Relaxed structures from a DFT study of these cases:
- dichlorobis(cyclopentadienyl)hafnium adsorbed on a full inhibitor layer of butanethiol (bound by BuSH → C4H9S* + ½ H2; 5.7 per nm²) on bare Ru(0001)
- the reaction HfCp2Cl2 → Hf(C5H5)2Cl* + Cl* (HfCp2Cl2 = dichlorobis(cyclopentadienyl)hafnium) at a full inhibitor layer of butanethiol (bound by BuSH → C4H9S* + ½ H2; 5.7 per nm²) on bare Ru(0001)
- the reaction HfCp2Cl2 → C10H9Cl2Hf* + H* (by C-H scission; HfCp2Cl2 = dichlorobis(cyclopentadienyl)hafnium) at a full inhibitor layer of butanethiol (bound by BuSH → C4H9S* + ½ H2; 5.7 per nm²) on bare Ru(0001)
- the reaction [C4H9S]* + HfCp2Cl2 → Cl* + [C4H9S]Hf(C5H5)2Cl (HfCp2Cl2 = dichlorobis(cyclopentadienyl)hafnium) at a full inhibitor layer of butanethiol (bound by BuSH → C4H9S* + ½ H2; 5.7 per nm²) on bare Ru(0001)
- dichlorobis(cyclopentadienyl)hafnium adsorbed on a full inhibitor layer of butanethiol (bound by BuSH → C4H9S* + ½ H2; 5.7 per nm²), less one molecule per cell, on bare Ru(0001)
- the reaction HfCp2Cl2 → C10H9Cl2Hf* + H* (by C-H scission; HfCp2Cl2 = dichlorobis(cyclopentadienyl)hafnium) at a full inhibitor layer of butanethiol (bound by BuSH → C4H9S* + ½ H2; 5.7 per nm²), less one molecule per cell, on bare Ru(0001)
- the reaction HfCp2Cl2 → Hf(C5H5)2Cl* + Cl* (HfCp2Cl2 = dichlorobis(cyclopentadienyl)hafnium) at a full inhibitor layer of butanethiol (bound by BuSH → C4H9S* + ½ H2; 5.7 per nm²), less one molecule per cell, on bare Ru(0001)
- the reaction [C4H9S]* + HfCp2Cl2 → Cl* + [C4H9S]Hf(C5H5)2Cl (HfCp2Cl2 = dichlorobis(cyclopentadienyl)hafnium) at a full inhibitor layer of butanethiol (bound by BuSH → C4H9S* + ½ H2; 5.7 per nm²), less one molecule per cell, on bare Ru(0001)

They can include metastable forms and reference structures, such as a clean host or a free molecule. Learned potentials proposed many of the starting structures, and made any amorphous part.

A slab (C46Cl2H91HfRu100S9), relaxed in r2SCAN+rVV10 with the first 50 atoms held:
249
Lattice="13.485 0 0 -6.7425 11.6784 0 0 0 32.5" pbc="T T F"
Ru 0 1.557 6
Ru 2.697 1.557 6
Ru 5.394 1.557 6
Ru 8.091 1.557 6
Ru 10.788 1.557 6
Ru -1.349 3.893 6
Ru 1.348 3.893 6
Ru 4.045 3.893 6
Ru 6.742 3.893 6
Ru 9.439 3.893 6
Ru -2.697 6.229 6
Ru 0 6.229 6
Ru 2.697 6.229 6
Ru 5.394 6.229 6
Ru 8.091 6.229 6
Ru -4.046 8.564 6
Ru -1.349 8.564 6
Ru 1.348 8.564 6
Ru 4.045 8.564 6
Ru 6.742 8.564 6
Ru -5.394 10.9 6
Ru -2.697 10.9 6
Ru 0 10.9 6
Ru 2.697 10.9 6
Ru 5.394 10.9 6
Ru 1.348 0.779 8.126
Ru 4.045 0.779 8.126
Ru 6.742 0.779 8.126
Ru 9.439 0.779 8.126
Ru 12.136 0.779 8.126
Ru 0 3.114 8.126
Ru 2.697 3.114 8.126
Ru 5.394 3.114 8.126
Ru 8.091 3.114 8.126
Ru 10.788 3.114 8.126
Ru -1.349 5.45 8.126
Ru 1.348 5.45 8.126
Ru 4.045 5.45 8.126
Ru 6.742 5.45 8.126
Ru 9.439 5.45 8.126
Ru -2.697 7.786 8.126
Ru 0 7.786 8.126
Ru 2.697 7.786 8.126
Ru 5.394 7.786 8.126
Ru 8.091 7.786 8.126
Ru -4.046 10.121 8.126
Ru -1.349 10.121 8.126
Ru 1.348 10.121 8.126
Ru 4.045 10.121 8.126
Ru 6.742 10.121 8.126
Ru 2.691 1.568 10.249
Ru 5.388 1.556 10.235
Ru 8.088 1.554 10.238
Ru 10.785 1.557 10.238
Ru -1.359 3.893 10.242
Ru 6.736 3.9 10.246
Ru -2.708 6.237 10.224
Ru -0.006 6.223 10.227
Ru 8.089 6.229 10.245
Ru -4.052 8.571 10.238
Ru -1.347 8.557 10.242
Ru 1.351 8.557 10.246
Ru 4.051 8.562 10.235
Ru -2.706 10.903 10.243
Ru 0.004 10.904 10.244
Ru 2.701 10.899 10.231
Ru 0.011 1.552 10.254
Ru 1.359 3.883 10.252
Ru 4.041 3.895 10.261
Ru 9.443 3.895 10.253
Ru 2.697 6.228 10.262
Ru 5.398 6.237 10.256
Ru 6.737 8.572 10.271
Ru -5.393 10.904 10.264
Ru 5.398 10.896 10.259
Ru 1.353 0.786 12.344
Ru 4.047 0.774 12.3
Ru 6.778 0.774 12.31
Ru 9.431 0.765 12.291
Ru 12.13 0.776 12.311
Ru -0.003 3.133 12.31
Ru 5.408 3.101 12.313
Ru 10.78 3.11 12.316
Ru 8.076 3.154 12.305
Ru -1.356 5.444 12.285
Ru 4.041 5.424 12.334
Ru 9.415 5.43 12.323
Ru 1.326 5.471 12.306
Ru 6.746 5.466 12.285
Ru -2.682 7.749 12.302
Ru 0.006 7.799 12.316
Ru 2.693 7.766 12.318
Ru 5.428 7.766 12.349
Ru 8.079 7.771 12.324
Ru -4.021 10.122 12.326
Ru -1.341 10.116 12.301
Ru 1.337 10.128 12.311
Ru 4.041 10.115 12.317
Ru 2.7 3.143 12.359
Ru 6.749 10.177 12.356
S 5.39 1.492 14.021
S 10.689 1.529 14.048
S -4.02 8.501 14.005
S 4.027 8.542 13.998
S -0.18 4.646 14.064
S 0.03 9.315 14.05
S 3.589 4.252 14.317
S 8.618 4.368 14.277
S -5.858 11.341 14.334
H 7.343 6.267 15.118
H -0.303 1.601 15.192
H 6.42 4.764 15.28
C 7.408 5.216 15.413
H 2.256 6.018 15.352
H 8.799 1.219 15.458
H -2.041 4.171 15.458
C 0.001 0.654 15.639
C 9.868 1.133 15.666
C 4.779 1.37 15.748
H 3.797 1.849 15.711
H 1.665 4.395 15.734
C -1.027 4.502 15.688
C 2.561 5.013 15.654
H 5.857 9.694 15.691
H 10.113 0.079 15.834
C -4.371 8.384 15.803
C 3.99 8.671 15.828
C 0.323 9.066 15.847
H 12.588 0.1 15.926
H 4.634 0.302 15.93
H -1.609 6.544 15.943
H 1.197 8.415 15.913
H 8.045 8.594 15.877
H 3.279 9.473 16.044
H -4.19 7.338 16.065
H -0.502 3.708 16.226
H 3.584 7.728 16.202
H -0.545 8.514 16.214
H 1.417 10.866 16.236
H -0.318 11.053 16.239
H 5.973 8.067 16.322
H -3.708 10.355 16.292
C 5.373 8.981 16.366
H 1.777 1.482 16.502
C -1.001 5.797 16.469
H 0.023 6.187 16.495
H 9.98 3.04 16.609
H 5.719 3.105 16.559
H -2.51 9.109 16.615
C 0.489 10.392 16.563
H 6.713 1.66 16.656
C -3.581 9.337 16.673
C 0.932 0.862 16.826
C 5.686 2.03 16.763
C 10.303 2.015 16.811
C 7.946 5.051 16.83
H 9.018 5.287 16.824
H 11.392 2.032 16.874
H 4.222 5.613 16.894
C 3.322 4.99 16.967
H 7.875 3.998 17.13
H -5.386 11.58 17.138
H 3.674 3.97 17.16
H 7.325 6.977 17.535
H -0.26 2.428 17.709
C 5.328 9.535 17.787
H 4.657 10.404 17.802
H -2.558 5.312 17.878
C -1.5 5.597 17.898
H 6.189 5.697 17.899
C 7.258 5.935 17.862
C 0.25 1.514 18.029
H 2.166 6.494 17.981
H 8.64 1.469 18.062
C 9.73 1.552 18.146
H 1.525 4.875 18.143
C 2.46 5.45 18.139
C -4.071 9.247 18.118
H -5.144 9.466 18.14
H 6.312 9.923 18.065
C 0.462 10.26 18.084
C 5.184 1.778 18.182
H 4.115 2.016 18.23
H 1.676 8.469 18.222
H -0.972 4.746 18.348
H -1.787 7.703 18.317
H 10.094 0.545 18.379
H 5.26 0.709 18.402
H 12.956 0.846 18.415
H -0.479 9.786 18.377
H 2.574 9.969 18.441
H 3.988 7.973 18.481
H -3.974 8.215 18.474
H 0.455 11.262 18.527
C 1.627 9.471 18.653
H -3.428 11.223 18.71
H 2 2.547 18.769
C -1.303 6.832 18.764
C 4.875 8.511 18.819
H -0.241 7.066 18.871
H 5.816 3.655 19.05
H 5.662 7.775 18.997
C 1.227 1.87 19.141
H 9.719 3.508 19.08
H -2.282 9.952 19.125
C -3.345 10.192 19.061
H 7 2.36 19.222
C 5.93 2.584 19.234
H 8.942 6.033 19.222
C 10.094 2.501 19.28
C 7.872 5.81 19.251
H 11.181 2.572 19.383
H 1.716 0.98 19.541
C 3.155 5.303 19.486
H 4.106 5.841 19.5
H 3.37 4.252 19.7
H 7.756 4.801 19.651
H 1.553 9.366 19.737
H -1.721 6.698 19.765
H 4.629 8.988 19.767
H 0.72 2.375 19.969
H 7.413 6.508 19.956
H -3.761 10.145 20.068
H 9.686 2.163 20.234
H 5.558 2.376 20.239
H 2.538 5.691 20.3
Cl 7.048 10.384 20.872
Cl 3.521 11.136 21.345
H 12.192 2.041 21.598
H 5.635 7.746 21.626
H 1.132 1.115 22.259
C 12.463 1.571 22.532
C 5.443 8.214 22.579
H 3.247 8.506 22.55
Hf 5.492 10.744 22.659
C 0.252 1.081 22.881
C 4.187 8.616 23.065
H 7.489 8.438 23.435
C 6.425 8.591 23.533
C 11.577 1.292 23.605
H 10.524 1.524 23.628
C 0.157 0.466 24.149
C 4.38 9.263 24.31
C 12.303 0.615 24.604
C 5.766 9.218 24.609
H -5.78 11.666 24.683
H 3.607 9.691 24.929
H 11.91 0.266 25.546
H 6.236 9.609 25.497

A slab (C46Cl2H91HfRu100S9), relaxed in r2SCAN+rVV10 with the first 50 atoms held:
249
Lattice="13.485 0 0 -6.7425 11.6784 0 0 0 32.5" pbc="T T F"
Ru 0 1.557 6
Ru 2.697 1.557 6
Ru 5.394 1.557 6
Ru 8.091 1.557 6
Ru 10.788 1.557 6
Ru -1.349 3.893 6
Ru 1.348 3.893 6
Ru 4.045 3.893 6
Ru 6.742 3.893 6
Ru 9.439 3.893 6
Ru -2.697 6.229 6
Ru 0 6.229 6
Ru 2.697 6.229 6
Ru 5.394 6.229 6
Ru 8.091 6.229 6
Ru -4.046 8.564 6
Ru -1.349 8.564 6
Ru 1.348 8.564 6
Ru 4.045 8.564 6
Ru 6.742 8.564 6
Ru -5.394 10.9 6
Ru -2.697 10.9 6
Ru 0 10.9 6
Ru 2.697 10.9 6
Ru 5.394 10.9 6
Ru 1.348 0.779 8.126
Ru 4.045 0.779 8.126
Ru 6.742 0.779 8.126
Ru 9.439 0.779 8.126
Ru 12.136 0.779 8.126
Ru 0 3.114 8.126
Ru 2.697 3.114 8.126
Ru 5.394 3.114 8.126
Ru 8.091 3.114 8.126
Ru 10.788 3.114 8.126
Ru -1.349 5.45 8.126
Ru 1.348 5.45 8.126
Ru 4.045 5.45 8.126
Ru 6.742 5.45 8.126
Ru 9.439 5.45 8.126
Ru -2.697 7.786 8.126
Ru 0 7.786 8.126
Ru 2.697 7.786 8.126
Ru 5.394 7.786 8.126
Ru 8.091 7.786 8.126
Ru -4.046 10.121 8.126
Ru -1.349 10.121 8.126
Ru 1.348 10.121 8.126
Ru 4.045 10.121 8.126
Ru 6.742 10.121 8.126
Ru 5.389 1.558 10.235
Ru 8.092 1.554 10.237
Ru 10.782 1.556 10.233
Ru -1.36 3.892 10.242
Ru 6.733 3.9 10.248
Ru 9.444 3.894 10.249
Ru -2.705 6.235 10.222
Ru -0.002 6.224 10.228
Ru 8.091 6.228 10.245
Ru -4.053 8.572 10.233
Ru -1.347 8.554 10.242
Ru 1.352 8.555 10.248
Ru 4.054 8.563 10.235
Ru -2.708 10.905 10.243
Ru 0.008 10.906 10.24
Ru 2.702 10.902 10.234
Ru 0.015 1.559 10.261
Ru 2.691 1.571 10.251
Ru 1.362 3.887 10.262
Ru 4.037 3.894 10.263
Ru 2.697 6.228 10.259
Ru 5.396 6.237 10.257
Ru 6.736 8.568 10.27
Ru -5.394 10.907 10.259
Ru 5.397 10.896 10.255
Ru 1.358 0.78 12.339
Ru 4.044 0.771 12.301
Ru 6.784 0.772 12.301
Ru 9.427 0.762 12.301
Ru 12.133 0.776 12.304
Ru -0.012 3.133 12.319
Ru 5.41 3.101 12.318
Ru 10.786 3.115 12.31
Ru 8.075 3.156 12.303
Ru -1.341 5.434 12.27
Ru 4.039 5.419 12.336
Ru 9.419 5.428 12.318
Ru 1.297 5.486 12.326
Ru 6.745 5.466 12.285
Ru -2.679 7.747 12.299
Ru 0.002 7.812 12.317
Ru 2.692 7.765 12.323
Ru 8.078 7.765 12.323
Ru -4.023 10.115 12.324
Ru -1.351 10.116 12.291
Ru 1.343 10.125 12.31
Ru 4.044 10.111 12.318
Ru 6.745 10.173 12.347
Ru 2.693 3.14 12.369
Ru 5.423 7.766 12.351
S 5.422 1.463 14.003
S 10.716 1.532 14.025
S -4.018 8.49 13.998
S 4.029 8.548 14.013
S -0.111 4.723 14.14
S 0.034 9.34 14.064
S 3.632 4.218 14.311
S 8.609 4.386 14.27
S -5.822 11.291 14.297
H 7.38 6.323 15.096
H -1.536 6.42 15.088
H -0.105 1.635 15.162
H 6.448 4.835 15.337
H -2.162 4.797 15.395
C 7.445 5.28 15.42
C -1.267 5.422 15.445
H 2.364 5.978 15.427
C 0.108 0.657 15.596
H 9.006 1.206 15.642
C 10.094 1.212 15.736
C 2.68 4.97 15.707
H 1.272 8.109 15.662
H 5.915 9.704 15.679
C 5.035 1.283 15.784
H 1.786 4.356 15.829
C -4.281 8.448 15.813
C 4.025 8.722 15.848
C 0.396 8.756 15.766
H 12.653 0.184 15.887
H 4.029 1.703 15.881
H 8.15 8.706 15.942
H 4.985 0.204 15.957
H 10.432 0.198 15.973
H -4.124 7.407 16.106
H -0.454 8.136 16.059
H 3.342 9.55 16.058
H -3.558 10.415 16.22
H 3.602 7.799 16.252
H 6 8.066 16.286
H 2.039 1.111 16.399
C 5.427 8.995 16.355
H -2.339 9.161 16.405
H 1.462 10.505 16.413
H 7.034 1.631 16.51
H 6.002 3.054 16.481
H 10.098 3.19 16.534
H 11.654 2.384 16.644
C -3.394 9.397 16.588
C 6.013 1.983 16.703
C 10.576 2.23 16.749
C 1.068 0.762 16.77
C 8.033 5.153 16.821
H 9.095 5.424 16.779
C -0.648 5.452 16.825
H 0.295 6.006 16.801
C 0.633 9.876 16.758
H -0.246 10.528 16.805
H 4.4 5.589 16.851
C 3.524 4.939 16.972
H 3.916 3.924 17.113
H 8.007 4.103 17.135
H -0.405 4.434 17.146
H -5.502 11.447 17.201
H 0.42 2.7 17.396
H -1.816 7.112 17.535
H 7.347 7.061 17.526
C 0.572 1.715 17.849
C 5.448 9.528 17.787
H 4.927 10.496 17.811
H -2.53 5.547 17.859
H 6.288 5.729 17.935
C 7.342 6.021 17.866
C -1.58 6.089 17.851
H 1.698 8.524 18.037
H 2.417 6.387 18.124
C -3.705 9.314 18.081
C 0.933 9.301 18.139
H 6.487 9.732 18.073
H -0.412 1.389 18.204
H 9.184 1.534 18.228
C 5.638 1.742 18.163
C 10.249 1.782 18.169
C 2.737 5.343 18.217
H -4.772 9.511 18.238
H 4.568 1.939 18.288
H 1.816 4.751 18.26
H 5.771 0.681 18.394
H 10.784 0.848 18.382
H -3.541 8.289 18.433
H 0.038 8.792 18.514
H 3.766 8.412 18.604
H -3.063 11.314 18.586
H 2.511 2.193 18.672
H 5.327 7.609 18.765
C 4.827 8.579 18.801
H -1.814 10.088 18.805
H 2.323 10.819 18.794
C -2.885 10.287 18.911
C 1.535 1.843 19.019
H 6.227 3.657 18.969
H 7.493 2.434 19.06
C 6.417 2.598 19.149
H 10.046 3.75 19.053
C 1.403 10.342 19.143
C 10.601 2.823 19.221
H 11.667 3.063 19.184
C 7.995 5.948 19.24
H 9.039 6.268 19.188
C -0.987 6.106 19.255
H -0.034 6.639 19.272
H 0.658 11.13 19.283
H 1.688 0.88 19.516
C 3.518 5.152 19.51
H 4.447 5.725 19.508
H 7.982 4.931 19.636
H -0.8 5.09 19.611
H 3.779 4.1 19.652
H 1.174 2.561 19.759
H 4.922 8.949 19.821
H 6.138 11.56 19.867
H -1.659 6.59 19.967
H 7.489 6.599 19.956
H -3.139 10.219 19.971
H 1.602 9.89 20.117
H 6.131 2.379 20.18
H 10.374 2.471 20.23
H 2.938 5.475 20.378
H 3.721 10.801 20.713
C 12.416 0.171 20.795
Cl 7.597 9.428 21.169
C 4.404 11.445 21.241
C -0.472 0.957 21.814
H 0.51 1.404 21.775
C 10.94 0.31 22.536
Cl 4.397 8.645 22.717
Hf 6.076 10.361 22.783
C 12.082 1.066 22.875
H 10.064 0.164 23.149
H -4.39 10.102 23.656
H 12.229 1.619 23.789
H 7.556 7.99 24.244
C -5.331 10.135 24.18
H 1.099 0.632 24.503
C 7.343 9.018 24.494
C -6.003 11.298 24.606
C 6.182 9.491 25.144
C 6.253 10.899 25.201
H 5.357 8.886 25.481
H 5.512 11.552 25.635

A slab (C36H81Ru100S9), relaxed in r2SCAN+rVV10 with the first 50 atoms held:
226
Lattice="13.485 0 0 -6.7425 11.6784 0 0 0 27.5" pbc="T T F"
Ru 0 1.557 6
Ru 2.697 1.557 6
Ru 5.394 1.557 6
Ru 8.091 1.557 6
Ru 10.788 1.557 6
Ru -1.349 3.893 6
Ru 1.348 3.893 6
Ru 4.045 3.893 6
Ru 6.742 3.893 6
Ru 9.439 3.893 6
Ru -2.697 6.229 6
Ru 0 6.229 6
Ru 2.697 6.229 6
Ru 5.394 6.229 6
Ru 8.091 6.229 6
Ru -4.046 8.564 6
Ru -1.349 8.564 6
Ru 1.348 8.564 6
Ru 4.045 8.564 6
Ru 6.742 8.564 6
Ru -5.394 10.9 6
Ru -2.697 10.9 6
Ru 0 10.9 6
Ru 2.697 10.9 6
Ru 5.394 10.9 6
Ru 1.348 0.779 8.126
Ru 4.045 0.779 8.126
Ru 6.742 0.779 8.126
Ru 9.439 0.779 8.126
Ru 12.136 0.779 8.126
Ru 0 3.114 8.126
Ru 2.697 3.114 8.126
Ru 5.394 3.114 8.126
Ru 8.091 3.114 8.126
Ru 10.788 3.114 8.126
Ru -1.349 5.45 8.126
Ru 1.348 5.45 8.126
Ru 4.045 5.45 8.126
Ru 6.742 5.45 8.126
Ru 9.439 5.45 8.126
Ru -2.697 7.786 8.126
Ru 0 7.786 8.126
Ru 2.697 7.786 8.126
Ru 5.394 7.786 8.126
Ru 8.091 7.786 8.126
Ru -4.046 10.121 8.126
Ru -1.349 10.121 8.126
Ru 1.348 10.121 8.126
Ru 4.045 10.121 8.126
Ru 6.742 10.121 8.126
Ru 2.69 1.571 10.249
Ru 5.39 1.557 10.235
Ru 8.092 1.553 10.237
Ru 10.784 1.557 10.235
Ru -1.359 3.891 10.242
Ru 6.733 3.9 10.249
Ru -2.705 6.235 10.221
Ru -0.003 6.225 10.229
Ru 8.089 6.228 10.245
Ru -4.052 8.572 10.233
Ru -1.347 8.555 10.243
Ru 1.353 8.555 10.248
Ru 4.052 8.562 10.237
Ru -2.707 10.905 10.244
Ru 0.007 10.903 10.241
Ru 2.702 10.901 10.234
Ru 0.014 1.558 10.262
Ru 1.359 3.888 10.262
Ru 4.038 3.895 10.263
Ru 9.442 3.893 10.25
Ru 2.698 6.227 10.262
Ru 5.396 6.236 10.26
Ru 6.736 8.569 10.271
Ru -5.394 10.907 10.259
Ru 5.396 10.896 10.259
Ru 1.358 0.781 12.339
Ru 4.045 0.773 12.3
Ru 6.783 0.769 12.301
Ru 9.428 0.763 12.3
Ru 12.133 0.776 12.307
Ru -0.015 3.131 12.319
Ru 5.408 3.098 12.316
Ru 10.784 3.116 12.312
Ru 8.073 3.154 12.304
Ru -1.341 5.434 12.269
Ru 4.039 5.419 12.34
Ru 9.418 5.43 12.317
Ru 1.298 5.486 12.327
Ru 6.748 5.465 12.287
Ru -2.68 7.747 12.299
Ru 0.001 7.814 12.318
Ru 2.692 7.764 12.325
Ru 8.076 7.766 12.322
Ru -4.024 10.115 12.323
Ru -1.352 10.115 12.293
Ru 1.342 10.123 12.311
Ru 4.043 10.11 12.321
Ru 2.692 3.14 12.367
Ru 5.423 7.767 12.352
Ru 6.746 10.175 12.35
S 5.424 1.457 14.004
S 10.71 1.534 14.026
S -4.019 8.491 13.996
S 4.031 8.542 14.018
S -0.12 4.725 14.134
S 0.041 9.336 14.073
S 3.626 4.203 14.31
S 8.596 4.397 14.268
S -5.824 11.313 14.308
H 7.38 6.336 15.099
H -1.535 6.415 15.102
H -0.149 1.64 15.175
H 6.435 4.856 15.333
H -2.163 4.791 15.399
C 7.435 5.292 15.421
C -1.266 5.414 15.45
H 2.346 5.949 15.428
C 0.1 0.671 15.61
H 8.975 1.231 15.618
H 1.31 8.102 15.646
H 5.925 9.679 15.644
C 10.062 1.218 15.727
C 2.666 4.942 15.705
C 5.044 1.245 15.783
H 1.775 4.321 15.821
C -4.27 8.444 15.812
C 0.435 8.748 15.768
H 5.044 0.164 15.947
H 12.662 0.17 15.912
H 4.02 1.615 15.883
C 4.044 8.695 15.858
H 8.162 8.701 15.949
H 10.378 0.196 15.961
H -4.111 7.401 16.1
H -0.408 8.125 16.074
H 3.344 9.505 16.08
H -3.542 10.408 16.219
H 3.643 7.758 16.255
H 6.026 8.074 16.331
H 1.98 1.297 16.417
C 5.444 9 16.355
H -2.323 9.154 16.388
H 1.513 10.493 16.403
H 7.022 1.661 16.526
H 5.949 3.052 16.47
H 10.098 3.193 16.529
C -3.376 9.389 16.582
C 5.99 1.984 16.705
C 10.549 2.221 16.75
H 11.632 2.35 16.663
C 1.066 0.809 16.776
C 8.02 5.154 16.822
C -0.638 5.432 16.825
H 9.089 5.398 16.778
H 4.39 5.551 16.847
H 0.305 5.984 16.798
C 0.685 9.867 16.757
H -0.19 10.525 16.808
C 3.506 4.912 16.97
H 3.886 3.894 17.122
H 7.969 4.106 17.138
H -0.392 4.411 17.136
H -5.378 11.492 17.128
H 7.403 7.083 17.532
H 0.217 2.603 17.582
H -1.792 7.093 17.553
H 4.891 10.556 17.725
C 5.463 9.619 17.752
C 0.489 1.605 17.94
H -2.515 5.53 17.87
H 6.291 5.793 17.934
C 7.356 6.043 17.867
C -1.56 6.066 17.861
H 1.754 8.522 18.044
H 6.493 9.905 17.996
H 2.38 6.372 18.086
C -3.67 9.301 18.079
C 0.991 9.302 18.142
H 9.119 1.559 18.209
C 5.608 1.752 18.165
C 10.19 1.782 18.164
C 2.72 5.337 18.208
H -4.736 9.498 18.246
H -0.442 1.135 18.278
H 4.53 1.919 18.278
H 1.81 4.73 18.276
H 5.771 0.7 18.414
H 10.7 0.837 18.385
H -3.499 8.276 18.424
H 0.097 8.798 18.524
H 3.883 8.415 18.646
H -3.035 11.303 18.587
H 2.381 2.223 18.792
C 4.914 8.716 18.848
H -1.768 10.09 18.755
H 2.407 10.799 18.795
H 6.155 3.696 18.929
H 5.511 7.807 18.935
C -2.837 10.275 18.896
H 10.023 3.756 19.041
C 1.455 1.735 19.108
H 7.436 2.494 19.075
C 6.356 2.644 19.141
C 1.467 10.355 19.13
C 10.553 2.817 19.217
H 11.624 3.033 19.192
C 8.007 5.935 19.24
H 9.065 6.208 19.188
H 0.74 11.165 19.231
C -0.959 6.069 19.26
H -0.005 6.602 19.275
H 1.72 0.756 19.515
C 3.516 5.197 19.497
H 4.433 5.791 19.465
H 7.949 4.919 19.633
H -0.769 5.05 19.606
H 3.802 4.156 19.666
H 4.925 9.218 19.818
H 1.029 2.331 19.919
H -1.624 6.548 19.983
H 7.53 6.601 19.963
H -3.051 10.197 19.964
H 1.634 9.929 20.121
H 6.056 2.449 20.173
H 10.303 2.475 20.224
H 2.937 5.528 20.363
